Relaxed crystal structures

Cd2ZnTe2S (Cmc21), relaxed in r2SCAN+rVV10:
{"group": "Cmc2_1", "cell": {"a": 13.169, "b": 7.47, "c": 7.012}, "sites": [["Zn", "4a", 0, 0.1336, 0], ["Cd", "8b", 0.152, 0.3164, 0.4594], ["Te", "8b", 0.1549, 0.3178, 0.8613], ["S", "4a", 0, 0.1396, 0.3357]]}

HgCd2Te2S (Cmc21), relaxed in r2SCAN+rVV10:
{"group": "Cmc2_1", "cell": {"a": 13.37, "b": 7.675, "c": 7.304}, "sites": [["Hg", "4a", 0, 0.155, 0], ["Cd", "8b", 0.1532, 0.3175, 0.459], ["Te", "8b", 0.164, 0.3316, 0.8449], ["S", "4a", 0, 0.1543, 0.351]]}

Cd3Te2Se (Cmc21), relaxed in r2SCAN+rVV10:
{"group": "Cmc2_1", "cell": {"a": 13.509, "b": 7.802, "c": 7.388}, "sites": [["Cd", "4a", 0, 0.1525, 0], ["Cd", "8b", 0.159, 0.3254, 0.4761], ["Te", "8b", 0.1642, 0.331, 0.8581], ["Se", "4a", 0, 0.1605, 0.3593]]}

HgCdTeS (Pna21), relaxed in r2SCAN+rVV10:
{"group": "Pna2_1", "cell": {"a": 7.579, "b": 8.721, "c": 7.175}, "sites": [["Cd", "4a", 0.1075, 0.1445, 0.98], ["Hg", "4a", 0.0682, 0.6154, 0.0174], ["Te", "4a", 0.0872, 0.1187, 0.3719], ["S", "4a", 0.0742, 0.6267, 0.3758]]}

HgCdTeS (Pmc21), relaxed in r2SCAN+rVV10:
{"group": "Pmc2_1", "cell": {"a": 4.398, "b": 7.52, "c": 7.192}, "sites": [["Cd", "2a", 0, 0.1416, 0.02], ["Hg", "2b", 0.5, 0.6777, 0.9744], ["S", "2a", 0, 0.1639, 0.3706], ["Te", "2b", 0.5, 0.6788, 0.367]]}

Cd2TeS (Pmc21), relaxed in r2SCAN+rVV10:
{"group": "Pmc2_1", "cell": {"a": 4.375, "b": 7.54, "c": 7.156}, "sites": [["Cd", "2a", 0, 0.1446, 0.02], ["Cd", "2b", 0.5, 0.6861, 0.9754], ["S", "2a", 0, 0.1631, 0.3742], ["Te", "2b", 0.5, 0.6734, 0.3694]]}
